Relaxed structures from a DFT study of HexSH adsorbed on 4H-SiC(0001), with one OH on each top Si atom

They can include metastable forms and reference structures, such as a clean host or a free molecule. Learned potentials proposed many of the starting structures, and made any amorphous part.

A slab (C94H58O22SSi88), relaxed in r2SCAN+rVV10 with the first 66 atoms held:
263
Lattice="14.0911 0 0 -4.026 12.7843 0 0 0 35" pbc="T T F"
H 0 0 5
H 3.02 0.581 5
H 6.039 1.162 5
H 9.059 1.743 5
H 12.078 2.324 5
H 1.007 2.905 5
H 4.026 3.486 5
H 7.046 4.067 5
H 10.065 4.649 5
H -1.006 5.23 5
H 2.013 5.811 5
H 5.033 6.392 5
H 8.052 6.973 5
H 11.072 7.554 5
H 0 8.135 5
H 3.02 8.716 5
H 6.039 9.297 5
H 9.059 9.879 5
H -2.013 10.46 5
H 1.007 11.041 5
H 4.026 11.622 5
H 7.046 12.203 5
C 0 0 6.098
C 3.019 0.581 6.098
C 6.039 1.162 6.098
C 9.059 1.743 6.098
C 12.078 2.324 6.098
C 1.006 2.906 6.098
C 4.026 3.487 6.098
C 7.045 4.068 6.098
C 10.065 4.649 6.098
C -1.006 5.23 6.098
C 2.013 5.811 6.098
C 5.032 6.392 6.098
C 8.052 6.973 6.098
C 11.072 7.554 6.098
C 0 8.136 6.098
C 3.019 8.717 6.098
C 6.039 9.298 6.098
C 9.059 9.879 6.098
C -2.013 10.46 6.098
C 1.006 11.041 6.098
C 4.026 11.622 6.098
C 7.045 12.203 6.098
Si 9.394 0 6.729
Si 12.414 0.581 6.729
Si 1.342 1.162 6.729
Si 4.362 1.743 6.729
Si 7.381 2.324 6.729
Si 10.4 2.906 6.729
Si -0.671 3.487 6.729
Si 2.349 4.068 6.729
Si 5.368 4.649 6.729
Si 8.387 5.23 6.729
Si 11.407 5.811 6.729
Si 0.336 6.392 6.729
Si 3.355 6.973 6.729
Si 6.375 7.554 6.729
Si 9.394 8.136 6.729
Si -1.677 8.717 6.729
Si 1.342 9.298 6.729
Si 4.362 9.879 6.729
Si 7.381 10.46 6.729
Si 10.4 11.041 6.729
Si -0.671 11.622 6.729
Si 2.349 12.203 6.729
C 9.395 -0.001 8.617
C 12.413 0.582 8.617
C 1.343 1.161 8.617
C 4.361 1.744 8.617
C 7.382 2.324 8.617
C 10.4 2.906 8.617
C -0.67 3.486 8.617
C 2.348 4.068 8.617
C 5.369 4.648 8.617
C 8.387 5.231 8.617
C 11.408 5.81 8.617
C 0.335 6.393 8.617
C 3.356 6.972 8.617
C 6.374 7.555 8.617
C 9.395 8.135 8.617
C -1.678 8.718 8.617
C 1.343 9.297 8.617
C 4.361 9.88 8.617
C 7.382 10.459 8.617
C 10.4 11.042 8.617
C -0.67 11.621 8.617
C 2.348 12.204 8.617
Si -0.002 0.001 9.247
Si 3.02 0.58 9.245
Si 6.038 1.163 9.245
Si 9.059 1.742 9.245
Si 12.077 2.325 9.246
Si 1.007 2.904 9.246
Si 4.025 3.488 9.245
Si 7.047 4.066 9.246
Si 10.064 4.65 9.246
Si -1.006 5.229 9.245
Si 2.012 5.812 9.245
Si 5.034 6.391 9.245
Si 8.051 6.974 9.245
Si 11.072 7.553 9.245
Si -0.001 8.136 9.245
Si 3.021 8.715 9.245
Si 6.038 9.298 9.245
Si 9.059 9.878 9.246
Si -2.014 10.461 9.245
Si 1.008 11.04 9.245
Si 4.025 11.623 9.245
Si 7.046 12.201 9.245
C 14.089 0.004 11.131
C 3.023 0.577 11.128
C 6.037 1.165 11.128
C 9.061 1.74 11.128
C 12.077 2.327 11.13
C 1.009 2.902 11.13
C 4.024 3.49 11.128
C 7.049 4.064 11.129
C 10.063 4.651 11.129
C -1.003 5.226 11.128
C 2.011 5.814 11.128
C 5.036 6.388 11.129
C 8.05 6.976 11.128
C 11.075 7.551 11.129
C -0.002 8.138 11.127
C 3.023 8.713 11.128
C 6.037 9.3 11.128
C 9.062 9.876 11.129
C -2.015 10.463 11.129
C 1.01 11.037 11.128
C 4.024 11.624 11.128
C 7.049 12.199 11.128
Si 7.713 0.585 11.763
Si 10.739 1.156 11.762
Si -0.339 1.747 11.769
Si 2.689 2.319 11.762
Si 5.701 2.909 11.763
Si 8.728 3.481 11.765
Si 11.739 4.071 11.765
Si 0.675 4.644 11.764
Si 3.687 5.234 11.764
Si 6.715 5.806 11.764
Si 9.726 6.396 11.764
Si -1.338 6.968 11.762
Si 1.674 7.558 11.763
Si 4.702 8.13 11.764
Si 7.713 8.72 11.764
Si 10.74 9.293 11.764
Si -0.339 9.883 11.762
Si 2.689 10.454 11.763
Si 5.7 11.044 11.764
Si 8.727 11.617 11.766
Si -2.352 12.207 11.764
Si 0.675 12.779 11.763
C 10.741 1.144 13.65
C 7.702 0.588 13.654
C -0.349 1.752 13.667
C 2.693 2.308 13.652
C 5.691 2.913 13.655
C 8.731 3.47 13.657
C 11.729 4.076 13.657
C 0.678 4.634 13.655
C 3.676 5.238 13.656
C 6.718 5.794 13.656
C 9.715 6.399 13.654
C -1.335 6.957 13.653
C 1.664 7.562 13.655
C 4.704 8.118 13.655
C 7.702 8.724 13.655
C 10.743 9.283 13.657
C -0.348 9.886 13.652
C 2.691 10.443 13.655
C 5.689 11.048 13.655
C 8.729 11.607 13.658
C -2.362 12.211 13.655
C 0.678 12.768 13.655
Si 14.072 0.003 14.269
Si 3.024 0.558 14.262
Si 6.019 1.167 14.264
Si 9.062 1.718 14.265
Si 12.052 2.33 14.266
Si 1.015 2.887 14.262
Si 4.007 3.492 14.261
Si 7.051 4.045 14.266
Si 10.045 4.655 14.266
Si -1.003 5.208 14.265
Si 1.992 5.818 14.265
Si 5.037 6.369 14.265
Si 8.032 6.979 14.266
Si 11.076 7.532 14.26
Si -0.021 8.141 14.262
Si 3.024 8.694 14.264
Si 6.018 9.303 14.265
Si 9.061 9.856 14.267
Si -2.031 10.466 14.262
Si 1.011 11.018 14.263
Si 4.005 11.627 14.264
Si 7.048 12.181 14.265
O 2.991 0.437 15.912
O 5.888 1.156 15.912
O 9.029 1.591 15.912
O 11.887 2.287 15.906
O 1.034 2.784 15.914
O 3.876 3.482 15.912
O 7.022 3.92 15.914
O 9.923 4.643 15.915
O -1.032 5.095 15.913
O 1.868 5.813 15.916
O 5.008 6.243 15.914
O 7.908 6.969 15.915
O 11.044 7.402 15.906
O -0.146 8.13 15.912
O 2.995 8.569 15.913
O 5.889 9.291 15.913
O 9.015 9.721 15.914
O -2.143 10.455 15.91
O 0.981 10.895 15.912
O 3.875 11.616 15.912
O 7.008 12.055 15.913
O 9.916 12.742 15.916
H 3.833 0.682 16.325
H 9.877 1.823 16.325
H 6.263 1.95 16.326
H 1.907 3.01 16.281
H 7.865 4.162 16.327
H 4.24 4.282 16.322
H -0.191 5.354 16.322
H 10.293 5.44 16.327
H 5.852 6.489 16.325
H 2.23 6.618 16.319
H -2.207 7.645 16.326
H 8.272 7.77 16.323
H 3.837 8.818 16.324
H 0.214 8.932 16.323
H 6.259 10.088 16.326
H 1.823 11.143 16.323
H -1.769 11.25 16.322
H 7.834 12.329 16.341
H 4.246 12.413 16.324
H 0.297 0.681 16.38
H 12.187 3.069 16.394
H 9.834 9.995 16.355
H -0.114 2.687 17.719
H -2.859 9.313 18.038
H -1.294 7.293 18.268
H 10.314 6.98 18.386
H 0.27 5.23 18.535
H 11.896 4.989 18.672
S 13.245 2.403 18.813
H 9.686 9.329 18.898
C 10.73 9.012 18.961
C -1.793 7.034 19.212
C 10.85 7.51 19.18
C -0.214 5.067 19.506
C -1.661 5.537 19.455
H -2.896 9.567 19.78
C -0.04 3.611 19.917
H 1.016 3.352 20.005
H -1.252 7.583 19.993
H 10.362 7.231 20.119
H 0.341 5.682 20.226
H 11.937 5.279 20.401
H -0.5 3.435 20.892

A slab (C94H58O22SSi88), relaxed in r2SCAN+rVV10 with the first 66 atoms held:
263
Lattice="14.0911 0 0 -4.026 12.7843 0 0 0 35" pbc="T T F"
H 0 0 5
H 3.02 0.581 5
H 6.039 1.162 5
H 9.059 1.743 5
H 12.078 2.324 5
H 1.007 2.905 5
H 4.026 3.486 5
H 7.046 4.067 5
H 10.065 4.649 5
H -1.006 5.23 5
H 2.013 5.811 5
H 5.033 6.392 5
H 8.052 6.973 5
H 11.072 7.554 5
H 0 8.135 5
H 3.02 8.716 5
H 6.039 9.297 5
H 9.059 9.879 5
H -2.013 10.46 5
H 1.007 11.041 5
H 4.026 11.622 5
H 7.046 12.203 5
C 0 0 6.098
C 3.019 0.581 6.098
C 6.039 1.162 6.098
C 9.059 1.743 6.098
C 12.078 2.324 6.098
C 1.006 2.906 6.098
C 4.026 3.487 6.098
C 7.045 4.068 6.098
C 10.065 4.649 6.098
C -1.006 5.23 6.098
C 2.013 5.811 6.098
C 5.032 6.392 6.098
C 8.052 6.973 6.098
C 11.072 7.554 6.098
C 0 8.136 6.098
C 3.019 8.717 6.098
C 6.039 9.298 6.098
C 9.059 9.879 6.098
C -2.013 10.46 6.098
C 1.006 11.041 6.098
C 4.026 11.622 6.098
C 7.045 12.203 6.098
Si 9.394 0 6.729
Si 12.414 0.581 6.729
Si 1.342 1.162 6.729
Si 4.362 1.743 6.729
Si 7.381 2.324 6.729
Si 10.4 2.906 6.729
Si -0.671 3.487 6.729
Si 2.349 4.068 6.729
Si 5.368 4.649 6.729
Si 8.387 5.23 6.729
Si 11.407 5.811 6.729
Si 0.336 6.392 6.729
Si 3.355 6.973 6.729
Si 6.375 7.554 6.729
Si 9.394 8.136 6.729
Si -1.677 8.717 6.729
Si 1.342 9.298 6.729
Si 4.362 9.879 6.729
Si 7.381 10.46 6.729
Si 10.4 11.041 6.729
Si -0.671 11.622 6.729
Si 2.349 12.203 6.729
C 9.395 -0.001 8.617
C 12.413 0.582 8.617
C 1.343 1.161 8.617
C 4.361 1.744 8.617
C 7.382 2.324 8.617
C 10.4 2.907 8.617
C -0.67 3.486 8.617
C 2.348 4.069 8.617
C 5.369 4.648 8.616
C 8.387 5.231 8.617
C 11.408 5.811 8.617
C 0.335 6.393 8.617
C 3.356 6.973 8.617
C 6.374 7.555 8.617
C 9.395 8.135 8.617
C -1.678 8.718 8.617
C 1.343 9.297 8.617
C 4.361 9.88 8.617
C 7.382 10.459 8.617
C 10.4 11.042 8.617
C -0.67 11.621 8.617
C 2.348 12.204 8.617
Si -0.001 0.001 9.246
Si 3.02 0.58 9.245
Si 6.038 1.163 9.245
Si 9.06 1.742 9.245
Si 12.077 2.325 9.246
Si 1.007 2.904 9.245
Si 4.025 3.487 9.245
Si 7.046 4.066 9.245
Si 10.064 4.65 9.245
Si -1.006 5.229 9.246
Si 2.012 5.812 9.245
Si 5.034 6.391 9.244
Si 8.051 6.974 9.245
Si 11.072 7.553 9.246
Si -0.001 8.137 9.245
Si 3.02 8.716 9.245
Si 6.038 9.299 9.245
Si 9.059 9.878 9.246
Si -2.014 10.461 9.246
Si 1.008 11.04 9.246
Si 4.025 11.623 9.246
Si 7.046 12.202 9.246
C -0.002 0.003 11.13
C 3.023 0.578 11.128
C 6.037 1.165 11.128
C 9.062 1.74 11.128
C 12.076 2.327 11.129
C 1.01 2.902 11.128
C 4.024 3.489 11.127
C 7.049 4.064 11.128
C 10.063 4.652 11.128
C -1.003 5.227 11.129
C 2.011 5.814 11.127
C 5.036 6.388 11.126
C 8.05 6.976 11.128
C 11.075 7.551 11.129
C -0.002 8.139 11.129
C 3.022 8.713 11.128
C 6.037 9.301 11.128
C 9.062 9.876 11.13
C -2.015 10.463 11.13
C 1.01 11.038 11.13
C 4.024 11.625 11.13
C 7.049 12.2 11.13
Si 7.713 0.586 11.764
Si 10.74 1.157 11.765
Si -0.339 1.747 11.765
Si 2.688 2.32 11.763
Si 5.7 2.909 11.762
Si 8.728 3.481 11.763
Si 11.739 4.072 11.764
Si 0.675 4.644 11.764
Si 3.687 5.234 11.761
Si 6.715 5.806 11.762
Si 9.726 6.396 11.764
Si -1.338 6.968 11.764
Si 1.674 7.558 11.763
Si 4.701 8.13 11.761
Si 7.713 8.72 11.764
Si 10.74 9.293 11.765
Si -0.339 9.883 11.765
Si 2.689 10.454 11.766
Si 5.7 11.044 11.766
Si 8.727 11.617 11.766
Si -2.352 12.207 11.765
Si 0.675 12.78 11.763
C 4.704 8.119 13.649
C 7.703 0.59 13.655
C 10.743 1.146 13.656
C -0.349 1.752 13.656
C 2.691 2.309 13.654
C 5.69 2.913 13.654
C 8.731 3.471 13.653
C 11.729 4.076 13.656
C 0.678 4.633 13.655
C 3.676 5.238 13.651
C 6.717 5.795 13.653
C 9.715 6.4 13.656
C -1.335 6.957 13.657
C 1.663 7.561 13.653
C 7.703 8.724 13.656
C 10.743 9.282 13.657
C -0.348 9.887 13.658
C 2.691 10.443 13.659
C 5.69 11.048 13.658
C 8.73 11.606 13.658
C -2.362 12.211 13.656
C 0.678 12.77 13.654
Si 14.07 0.006 14.266
Si 3.023 0.56 14.264
Si 6.019 1.169 14.264
Si 9.063 1.722 14.265
Si 12.057 2.33 14.265
Si 1.011 2.884 14.265
Si 4.006 3.494 14.26
Si 7.051 4.045 14.26
Si 10.044 4.655 14.264
Si -1.002 5.207 14.265
Si 1.993 5.816 14.263
Si 5.036 6.37 14.258
Si 8.03 6.979 14.266
Si 11.075 7.532 14.266
Si -0.019 8.141 14.265
Si 3.026 8.69 14.263
Si 6.018 9.302 14.265
Si 9.062 9.856 14.267
Si -2.034 10.466 14.266
Si 1.01 11.021 14.264
Si 4.006 11.629 14.265
Si 7.049 12.181 14.268
O 2.993 0.443 15.913
O 5.885 1.146 15.912
O 9.03 1.601 15.913
O 11.931 2.321 15.914
O 0.983 2.763 15.914
O 3.877 3.49 15.909
O 7.026 3.919 15.907
O 9.916 4.644 15.913
O -1.028 5.085 15.914
O 1.871 5.81 15.913
O 5.002 6.248 15.907
O 7.901 6.966 15.915
O 11.047 7.407 15.914
O -0.143 8.134 15.915
O 2.999 8.546 15.911
O 5.879 9.259 15.909
O 9.032 9.73 15.915
O -2.158 10.457 15.915
O 0.976 10.913 15.915
O 3.877 11.624 15.912
O 7.014 12.062 15.915
O 9.921 12.781 15.915
H 3.834 0.695 16.325
H 0.219 0.797 16.325
H 9.873 1.843 16.327
H 6.274 1.923 16.345
H 1.826 3.01 16.324
H 12.294 3.121 16.325
H 7.869 4.163 16.319
H 4.248 4.291 16.314
H -0.182 5.327 16.323
H 10.275 5.446 16.324
H 5.835 6.52 16.322
H 2.239 6.615 16.312
H -2.2 7.65 16.325
H 8.256 7.768 16.328
H 3.848 8.763 16.335
H 0.206 8.942 16.322
H 9.874 9.978 16.328
H -1.799 11.26 16.324
H 1.779 11.27 16.327
H 7.853 12.308 16.334
H 4.263 12.409 16.333
H 6.198 10.048 16.37
H 2.91 10.002 17.891
H 5.189 3.025 18.103
H 6.382 5.262 18.126
H 3.902 5.269 18.339
H 5.066 7.481 18.551
H 6.829 2.901 18.747
H 2.596 7.497 18.749
S 3.881 10.223 18.79
C 5.842 3.335 18.922
C 5.906 4.854 19.024
C 4.534 5.493 19.208
C 4.59 7.001 19.413
C 3.216 7.614 19.647
H 5.446 2.898 19.842
H 6.548 5.139 19.865
H 4.037 5.03 20.069
C 3.238 9.08 20.058
H 5.23 7.222 20.277
H 2.707 7.056 20.444
H 2.245 9.421 20.354
H 3.899 9.224 20.916
